Relaxed structures from a DFT study of interstitial B at the Lomer edge dislocation in Si (Fd-3m)

They can include metastable forms and reference structures, such as a clean host or a free molecule. Learned potentials proposed many of the starting structures, and made any amorphous part.

The defect in the dipole's cell (BSi560, net moment 1 μB), relaxed in r2SCAN:
561
Lattice="19.118 -19.3038 -1.9265 19.1181 19.3038 1.9234 0 0 15.3992" pbc="T T T"
Si 19.235 -17.236 -0.002
Si 21.243 -15.856 -0.002
Si 17.442 -15.807 -0.002
Si 15.889 -11.693 -0.002
Si 19.634 -11.734 -0.002
Si 23.471 -11.727 -0.003
Si 12.126 -11.572 -0.001
Si 25.445 -10.36 -0.004
Si 14.046 -10.305 -0.002
Si 17.777 -10.328 -0.002
Si 21.551 -10.34 -0.003
Si 8.274 -6.481 -0.001
Si 12.109 -6.48 -0.002
Si 15.812 -6.319 -0.003
Si 19.505 -6.202 -0.005
Si 23.357 -6.178 -0.012
Si 27.296 -6.043 -0.016
Si 31.262 -5.975 0.022
Si 10.192 -5.242 -0.002
Si 6.495 -5.028 -0.001
Si 13.889 -5.029 -0.002
Si 17.557 -4.819 -0.003
Si 21.36 -4.809 -0.005
Si 25.229 -4.744 -0.01
Si 33.336 -4.663 0.043
Si 29.232 -4.577 -0.016
Si 9.007 -1.246 -0.002
Si 11.386 -1.246 -0.001
Si 5.433 -0.763 -0.001
Si 14.962 -0.762 -0.003
Si 1.581 -0.702 -0.002
Si 18.821 -0.706 -0.004
Si 22.679 -0.665 -0.007
Si 35.973 -0.655 0.001
Si 26.593 -0.556 -0.003
Si 32.217 -0.541 0.154
Si 18.896 -18.579 1.925
Si 17.605 -14.467 1.929
Si 21.41 -14.488 1.924
Si 19.549 -13.094 1.925
Si 23.405 -13.127 1.923
Si 15.825 -13.006 1.924
Si 10.193 -9.024 1.924
Si 14.044 -9.02 1.924
Si 17.773 -8.992 1.923
Si 21.541 -8.954 1.923
Si 25.436 -8.928 1.922
Si 29.306 -8.902 1.922
Si 8.264 -7.755 1.924
Si 12.122 -7.755 1.924
Si 15.884 -7.63 1.924
Si 19.612 -7.566 1.923
Si 23.452 -7.567 1.922
Si 27.355 -7.474 1.922
Si 10.194 -3.997 1.924
Si 6.597 -3.728 1.925
Si 13.792 -3.729 1.924
Si 17.348 -3.465 1.923
Si 21.127 -3.447 1.923
Si 24.959 -3.376 1.922
Si 28.845 -3.196 1.919
Si 33.509 -3.168 1.923
Si 8.511 -2.479 1.924
Si 11.878 -2.48 1.924
Si 5.013 -2.096 1.925
Si 15.375 -2.096 1.923
Si 19.142 -2.052 1.923
Si 22.936 -2.023 1.923
Si 35.664 -2.017 1.922
Si 26.778 -1.938 1.922
B 32.262 -1.595 1.924
Si 30.336 -1.335 1.922
Si 7.953 1.903 1.924
Si 12.445 1.903 1.924
Si 3.964 2.03 1.924
Si 16.438 2.029 1.923
Si 20.292 2.06 1.923
Si 24.088 2.099 1.923
Si 34.596 2.147 1.922
Si 27.636 2.446 1.922
Si 31.005 2.444 1.923
Si 10.198 3.124 1.924
Si 6.062 3.354 1.923
Si 14.336 3.354 1.924
Si 18.279 3.446 1.924
Si 22.105 3.464 1.923
Si 25.71 3.699 1.923
Si 32.929 3.7 1.922
Si 29.32 3.968 1.922
Si 8.26 7.5 1.924
Si 12.13 7.505 1.925
Si 16.031 7.588 1.925
Si 19.875 7.57 1.924
Si 23.616 7.613 1.923
Si 27.386 7.727 1.922
Si 10.192 8.949 1.925
Si 14.054 8.96 1.926
Si 17.953 8.969 1.925
Si 21.728 8.98 1.923
Si 25.463 8.996 1.923
Si 29.313 8.998 1.922
Si 23.688 12.986 1.922
Si 19.984 13.111 1.923
Si 16.1 13.181 1.942
Si 18.129 14.51 1.929
Si 21.94 14.487 1.924
Si 32.219 -0.54 3.693
Si 21.238 -15.858 3.85
Si 15.89 -11.692 3.848
Si 23.471 -11.726 3.849
Si 12.125 -11.573 3.847
Si 25.445 -10.36 3.849
Si 14.046 -10.305 3.849
Si 17.777 -10.327 3.849
Si 21.551 -10.341 3.85
Si 31.262 -5.974 3.822
Si 10.192 -5.243 3.85
Si 6.495 -5.029 3.85
Si 13.888 -5.029 3.85
Si 17.556 -4.819 3.849
Si 33.337 -4.663 3.802
Si 9.007 -1.246 3.849
Si 11.386 -1.246 3.85
Si 14.962 -0.762 3.849
Si 35.973 -0.654 3.843
Si 26.594 -0.556 3.847
Si 7.561 0.551 3.85
Si 12.833 0.551 3.849
Si 16.766 0.675 3.849
Si 30.519 1.11 3.777
Si 28.122 1.181 3.828
Si 10.197 4.587 3.849
Si 6.181 4.752 3.849
Si 14.213 4.754 3.849
Si 18.103 4.817 3.849
Si 21.92 4.819 3.849
Si 25.612 5.004 3.845
Si 33.017 5.003 3.847
Si 29.319 5.213 3.845
Si 8.238 6.051 3.849
Si 12.155 6.054 3.849
Si 16.104 6.183 3.849
Si 19.97 6.202 3.849
Si 23.685 6.299 3.847
Si 27.397 6.451 3.848
Si 31.235 6.455 3.846
Si 21.728 10.317 3.848
Si 25.462 10.281 3.848
Si 14.054 10.399 3.849
Si 17.954 10.362 3.849
Si 19.886 11.744 3.849
Si 23.62 11.673 3.848
Si 16.04 11.758 3.849
Si 12.123 11.854 3.849
Si 22.155 15.842 3.849
Si 18.367 15.879 3.849
Si 20.364 17.259 3.848
Si 19.229 -17.24 3.852
Si 17.434 -15.813 3.86
Si 19.633 -11.734 3.852
Si 8.275 -6.482 3.85
Si 12.109 -6.481 3.85
Si 15.812 -6.32 3.851
Si 19.504 -6.203 3.851
Si 23.357 -6.177 3.856
Si 27.297 -6.041 3.858
Si 21.359 -4.809 3.85
Si 25.229 -4.744 3.854
Si 29.233 -4.574 3.858
Si 5.433 -0.763 3.851
Si 1.581 -0.701 3.851
Si 18.822 -0.706 3.85
Si 22.679 -0.665 3.852
Si 3.633 0.677 3.85
Si 20.629 0.717 3.85
Si 24.489 0.767 3.851
Si 34.223 0.845 3.867
Si 29.313 -3.075 5.746
Si 31.632 -1.851 5.676
Si 31.017 2.386 5.732
Si 29.337 3.927 5.742
Si 18.869 -18.587 5.773
Si 17.602 -14.472 5.784
Si 21.408 -14.489 5.775
Si 19.546 -13.096 5.779
Si 23.404 -13.127 5.774
Si 15.821 -13.011 5.769
Si 10.193 -9.027 5.775
Si 14.041 -9.024 5.776
Si 17.77 -8.995 5.776
Si 21.54 -8.956 5.777
Si 25.435 -8.931 5.778
Si 29.309 -8.898 5.767
Si 8.264 -7.758 5.775
Si 12.121 -7.757 5.775
Si 15.882 -7.633 5.776
Si 19.611 -7.569 5.776
Si 23.451 -7.571 5.779
Si 27.353 -7.479 5.78
Si 10.195 -3.995 5.774
Si 6.589 -3.727 5.775
Si 13.8 -3.726 5.774
Si 17.374 -3.461 5.774
Si 21.192 -3.436 5.774
Si 25.135 -3.339 5.774
Si 33.491 -3.329 5.763
Si 8.508 -2.479 5.774
Si 11.882 -2.479 5.775
Si 5 -2.097 5.774
Si 15.391 -2.096 5.774
Si 19.179 -2.051 5.774
Si 23.03 -2.018 5.775
Si 35.598 -2.004 5.765
Si 27.031 -1.893 5.769
Si 7.951 1.903 5.775
Si 12.445 1.903 5.774
Si 3.96 2.03 5.776
Si 16.439 2.029 5.774
Si 20.292 2.061 5.775
Si 24.086 2.098 5.776
Si 34.584 2.137 5.799
Si 27.629 2.432 5.755
Si 10.197 3.124 5.775
Si 6.059 3.353 5.775
Si 14.336 3.354 5.774
Si 18.278 3.447 5.774
Si 22.105 3.464 5.775
Si 25.71 3.695 5.765
Si 32.915 3.687 5.763
Si 8.26 7.5 5.774
Si 12.13 7.505 5.773
Si 16.032 7.588 5.773
Si 19.875 7.569 5.773
Si 23.616 7.613 5.772
Si 27.385 7.727 5.772
Si 10.192 8.95 5.773
Si 14.054 8.96 5.772
Si 17.953 8.969 5.773
Si 21.728 8.98 5.772
Si 25.463 8.996 5.773
Si 29.313 8.998 5.772
Si 23.689 12.984 5.775
Si 19.985 13.11 5.775
Si 16.1 13.181 5.757
Si 18.13 14.51 5.768
Si 21.942 14.485 5.774
Si 19.215 -17.245 7.698
Si 21.229 -15.862 7.697
Si 17.404 -15.841 7.697
Si 15.882 -11.7 7.699
Si 19.635 -11.732 7.7
Si 23.471 -11.726 7.7
Si 12.119 -11.584 7.699
Si 25.447 -10.36 7.702
Si 14.04 -10.313 7.699
Si 17.772 -10.333 7.699
Si 21.552 -10.34 7.7
Si 8.276 -6.48 7.699
Si 12.111 -6.479 7.699
Si 15.818 -6.317 7.699
Si 19.518 -6.198 7.698
Si 23.385 -6.163 7.698
Si 27.349 -6.011 7.692
Si 31.277 -6.006 7.692
Si 10.193 -5.242 7.699
Si 6.495 -5.029 7.699
Si 13.893 -5.028 7.699
Si 17.567 -4.818 7.698
Si 21.38 -4.807 7.698
Si 25.275 -4.734 7.697
Si 33.347 -4.721 7.692
Si 29.318 -4.539 7.684
Si 9.005 -1.245 7.699
Si 11.385 -1.245 7.699
Si 5.424 -0.764 7.7
Si 14.968 -0.762 7.699
Si 1.559 -0.706 7.7
Si 18.834 -0.707 7.699
Si 22.704 -0.665 7.699
Si 35.926 -0.661 7.696
Si 26.649 -0.548 7.697
Si 31.986 -0.544 7.663
Si 7.556 0.55 7.699
Si 12.836 0.551 7.699
Si 3.62 0.674 7.699
Si 16.773 0.674 7.699
Si 20.642 0.715 7.699
Si 24.515 0.763 7.698
Si 34.12 0.773 7.693
Si 28.125 1.224 7.696
Si 30.509 1.225 7.695
Si 10.197 4.588 7.699
Si 6.18 4.752 7.7
Si 14.213 4.755 7.699
Si 18.103 4.818 7.699
Si 21.921 4.819 7.699
Si 25.614 5 7.691
Si 33.011 4.999 7.688
Si 29.327 5.187 7.676
Si 8.237 6.052 7.699
Si 12.155 6.056 7.698
Si 16.104 6.184 7.698
Si 19.971 6.202 7.699
Si 23.687 6.296 7.695
Si 27.407 6.435 7.687
Si 31.23 6.449 7.691
Si 21.729 10.314 7.699
Si 25.464 10.276 7.702
Si 14.051 10.405 7.69
Si 17.95 10.367 7.693
Si 19.887 11.742 7.698
Si 23.622 11.669 7.7
Si 16.035 11.768 7.684
Si 12.123 11.867 7.681
Si 22.133 15.843 7.698
Si 18.314 15.876 7.696
Si 20.331 17.257 7.697
Si 18.869 -18.587 9.623
Si 17.599 -14.474 9.612
Si 21.406 -14.491 9.62
Si 19.544 -13.1 9.617
Si 23.402 -13.131 9.621
Si 15.82 -13.012 9.628
Si 10.194 -9.027 9.623
Si 14.043 -9.023 9.621
Si 17.774 -8.993 9.622
Si 21.548 -8.949 9.622
Si 25.45 -8.917 9.622
Si 29.314 -8.901 9.622
Si 8.265 -7.757 9.623
Si 12.122 -7.757 9.622
Si 15.885 -7.632 9.622
Si 19.617 -7.567 9.622
Si 23.463 -7.562 9.622
Si 27.377 -7.457 9.621
Si 10.194 -3.995 9.623
Si 6.588 -3.726 9.624
Si 13.802 -3.726 9.623
Si 17.378 -3.461 9.622
Si 21.201 -3.436 9.622
Si 25.15 -3.338 9.622
Si 33.479 -3.333 9.622
Si 29.317 -3.091 9.621
Si 8.507 -2.479 9.623
Si 11.882 -2.479 9.624
Si 4.996 -2.098 9.624
Si 15.393 -2.097 9.623
Si 19.185 -2.052 9.623
Si 23.041 -2.019 9.622
Si 35.586 -2.012 9.621
Si 27.047 -1.895 9.622
Si 31.588 -1.885 9.622
Si 7.948 1.902 9.624
Si 12.446 1.903 9.624
Si 3.953 2.027 9.624
Si 16.441 2.029 9.623
Si 20.295 2.06 9.623
Si 24.094 2.096 9.623
Si 34.535 2.098 9.621
Si 27.626 2.459 9.622
Si 31.009 2.456 9.622
Si 10.197 3.124 9.624
Si 6.056 3.352 9.623
Si 14.337 3.355 9.624
Si 18.28 3.447 9.624
Si 22.108 3.462 9.624
Si 25.704 3.706 9.622
Si 32.925 3.709 9.622
Si 29.319 3.969 9.622
Si 8.262 7.502 9.623
Si 12.131 7.508 9.622
Si 16.031 7.591 9.621
Si 19.874 7.572 9.621
Si 23.619 7.607 9.623
Si 27.396 7.705 9.622
Si 10.195 8.954 9.621
Si 14.054 8.965 9.618
Si 17.952 8.974 9.619
Si 21.731 8.977 9.623
Si 25.473 8.981 9.623
Si 29.312 8.992 9.622
Si 23.688 12.986 9.623
Si 19.985 13.11 9.623
Si 16.117 13.153 9.621
Si 18.125 14.506 9.621
Si 21.939 14.485 9.623
Si 19.228 -17.241 11.544
Si 21.238 -15.859 11.545
Si 17.433 -15.815 11.536
Si 15.889 -11.693 11.548
Si 19.633 -11.736 11.542
Si 23.471 -11.728 11.542
Si 12.125 -11.573 11.549
Si 25.446 -10.361 11.541
Si 14.045 -10.306 11.547
Si 17.777 -10.329 11.546
Si 21.55 -10.343 11.542
Si 8.276 -6.481 11.548
Si 12.111 -6.48 11.547
Si 15.818 -6.318 11.547
Si 19.518 -6.199 11.546
Si 23.385 -6.163 11.546
Si 10.194 -5.242 11.548
Si 6.495 -5.029 11.548
Si 13.893 -5.029 11.547
Si 17.566 -4.819 11.547
Si 21.38 -4.808 11.546
Si 25.274 -4.734 11.547
Si 9.005 -1.245 11.548
Si 11.385 -1.245 11.548
Si 5.423 -0.764 11.549
Si 14.968 -0.762 11.547
Si 1.559 -0.706 11.549
Si 18.834 -0.707 11.547
Si 22.704 -0.665 11.546
Si 35.926 -0.661 11.547
Si 26.649 -0.548 11.547
Si 7.556 0.55 11.548
Si 12.836 0.551 11.548
Si 3.62 0.673 11.549
Si 16.772 0.674 11.547
Si 20.641 0.715 11.547
Si 24.515 0.763 11.547
Si 28.124 1.225 11.547
Si 30.509 1.225 11.549
Si 10.198 4.589 11.548
Si 6.181 4.752 11.547
Si 14.213 4.756 11.548
Si 18.101 4.821 11.547
Si 21.918 4.821 11.547
Si 8.239 6.053 11.548
Si 12.156 6.058 11.548
Si 16.102 6.188 11.548
Si 19.968 6.206 11.548
Si 21.729 10.315 11.547
Si 25.465 10.276 11.544
Si 14.057 10.395 11.548
Si 17.956 10.359 11.549
Si 19.887 11.743 11.548
Si 23.623 11.669 11.545
Si 16.042 11.753 11.549
Si 12.131 11.85 11.548
Si 22.129 15.842 11.548
Si 18.307 15.873 11.548
Si 20.324 17.254 11.547
Si 27.348 -6.012 11.551
Si 31.277 -6.006 11.552
Si 33.346 -4.72 11.552
Si 29.318 -4.539 11.558
Si 31.985 -0.544 11.581
Si 34.119 0.773 11.55
Si 25.613 5 11.553
Si 33.01 4.997 11.556
Si 29.326 5.186 11.569
Si 23.686 6.296 11.55
Si 27.407 6.434 11.557
Si 31.23 6.448 11.552
Si 34.582 2.135 13.445
Si 18.897 -18.58 13.471
Si 17.605 -14.467 13.466
Si 21.411 -14.488 13.47
Si 19.549 -13.094 13.469
Si 23.406 -13.127 13.47
Si 15.825 -13.006 13.472
Si 10.193 -9.024 13.473
Si 14.043 -9.021 13.472
Si 17.772 -8.993 13.471
Si 21.539 -8.958 13.467
Si 25.435 -8.933 13.464
Si 29.309 -8.898 13.476
Si 8.264 -7.756 13.473
Si 12.122 -7.756 13.472
Si 15.884 -7.631 13.471
Si 19.612 -7.568 13.469
Si 23.451 -7.573 13.464
Si 27.352 -7.48 13.462
Si 10.195 -3.996 13.473
Si 6.59 -3.727 13.473
Si 13.8 -3.727 13.472
Si 17.374 -3.462 13.471
Si 21.192 -3.437 13.47
Si 25.134 -3.339 13.47
Si 33.491 -3.329 13.482
Si 29.312 -3.076 13.497
Si 8.508 -2.479 13.472
Si 11.882 -2.48 13.473
Si 5 -2.097 13.474
Si 15.39 -2.097 13.472
Si 19.179 -2.051 13.471
Si 23.029 -2.018 13.47
Si 35.598 -2.005 13.477
Si 27.031 -1.894 13.475
Si 7.952 1.903 13.472
Si 12.445 1.903 13.472
Si 3.96 2.029 13.472
Si 16.438 2.03 13.472
Si 20.291 2.061 13.47
Si 24.085 2.099 13.469
Si 27.628 2.432 13.489
Si 31.016 2.385 13.513
Si 10.198 3.125 13.472
Si 6.06 3.353 13.472
Si 14.336 3.355 13.473
Si 18.277 3.448 13.472
Si 22.104 3.465 13.471
Si 25.71 3.695 13.48
Si 32.914 3.686 13.481
Si 29.336 3.927 13.502
Si 8.262 7.502 13.473
Si 12.131 7.507 13.475
Si 16.03 7.59 13.476
Si 19.873 7.572 13.475
Si 23.616 7.612 13.473
Si 27.385 7.727 13.472
Si 10.195 8.953 13.475
Si 14.053 8.965 13.478
Si 17.951 8.973 13.478
Si 21.728 8.979 13.473
Si 25.462 8.995 13.471
Si 29.312 8.997 13.472
Si 23.689 12.984 13.47
Si 19.985 13.11 13.473
Si 16.117 13.153 13.477
Si 18.125 14.506 13.475
Si 21.94 14.484 13.472
Si 31.63 -1.852 13.568
Si 7.561 0.551 15.398
Si 12.833 0.551 15.397
Si 3.633 0.677 15.398
Si 16.766 0.675 15.396
Si 20.628 0.717 15.395
Si 24.488 0.768 15.393
Si 34.222 0.843 15.377
Si 28.121 1.181 15.416
Si 10.198 4.587 15.398
Si 6.182 4.752 15.397
Si 14.213 4.754 15.398
Si 18.102 4.818 15.398
Si 21.92 4.819 15.397
Si 25.612 5.004 15.399
Si 33.016 5.003 15.396
Si 29.319 5.214 15.399
Si 8.238 6.052 15.397
Si 12.155 6.056 15.398
Si 16.103 6.184 15.399
Si 19.97 6.202 15.398
Si 23.685 6.298 15.398
Si 27.397 6.451 15.396
Si 31.235 6.455 15.397
Si 21.727 10.316 15.397
Si 25.462 10.281 15.396
Si 14.051 10.405 15.407
Si 17.949 10.367 15.405
Si 19.886 11.743 15.399
Si 23.62 11.672 15.396
Si 16.034 11.768 15.413
Si 12.123 11.867 15.415
Si 22.134 15.842 15.397
Si 18.314 15.876 15.4
Si 20.331 17.256 15.398
Si 30.518 1.11 15.47
